Relaxed structures: CaSbS2Br

In CaSbS2Br, every Sb atom was replaced by P or Bi. Each began in the structure of CaSbS2Br, and the atoms and the lattice relaxed within its symmetry.

CaSbS2Br (C2/m), relaxed in rev-vdW-DF2 (VASP):
{"group": "C2/m", "cell": {"a": 13.289, "b": 3.987, "c": 10.015, "beta": 90.77}, "sites": [["Br", "4i", 0.1362, 0.5, 0.4097], ["Ca", "2a", 0, 0, 0], ["Ca", "2c", 0, 0, 0.5], ["S", "4i", 0.0945, 0, 0.7554], ["S", "4i", 0.1467, 0.5, 0.0491], ["Sb", "4i", 0.2169, 0.5, 0.8167]]}

CaSbS2Br (C2/m), relaxed in optB88-vdW (SIESTA):
{"group": "C2/m", "cell": {"a": 13.387, "b": 4.05, "c": 10.141, "beta": 90.77}, "sites": [["Br", "4i", 0.1353, 0.5, 0.4118], ["Ca", "2a", 0, 0, 0], ["Ca", "2c", 0, 0, 0.5], ["S", "4i", 0.0916, 0, 0.7554], ["S", "4i", 0.1452, 0.5, 0.0505], ["Sb", "4i", 0.2158, 0.5, 0.816]]}

CaPS2Br (C2/m), unstable to distortion according to a learned potential, relaxed in rev-vdW-DF2 (VASP) (doubtful: two programs disagree under rev-vdW-DF2):
{"group": "C2/m", "cell": {"a": 13.356, "b": 3.743, "c": 9.852, "beta": 92.77}, "sites": [["Br", "4i", 0.128, 0.5, 0.387], ["Ca", "2a", 0, 0, 0], ["Ca", "2c", 0, 0, 0.5], ["P", "4i", 0.2019, 0.5, 0.8431], ["S", "4i", 0.1057, 0, 0.7632], ["S", "4i", 0.1526, 0.5, 0.0458]]}

CaBiS2Br (C2/m), relaxed in rev-vdW-DF2 (VASP):
{"group": "C2/m", "cell": {"a": 13.292, "b": 4.048, "c": 10.042, "beta": 90.12}, "sites": [["Bi", "4i", 0.2201, 0.5, 0.8114], ["Br", "4i", 0.1389, 0.5, 0.4146], ["Ca", "2a", 0, 0, 0], ["Ca", "2c", 0, 0, 0.5], ["S", "4i", 0.0912, 0, 0.7526], ["S", "4i", 0.1442, 0.5, 0.0529]]}

CaBiS2Br (C2/m), relaxed in optB88-vdW (SIESTA):
{"group": "C2/m", "cell": {"a": 13.388, "b": 4.104, "c": 10.141, "beta": 90.22}, "sites": [["Bi", "4i", 0.2199, 0.5, 0.8104], ["Br", "4i", 0.1385, 0.5, 0.4171], ["Ca", "2a", 0, 0, 0], ["Ca", "2c", 0, 0, 0.5], ["S", "4i", 0.089, 0, 0.7528], ["S", "4i", 0.1431, 0.5, 0.0544]]}
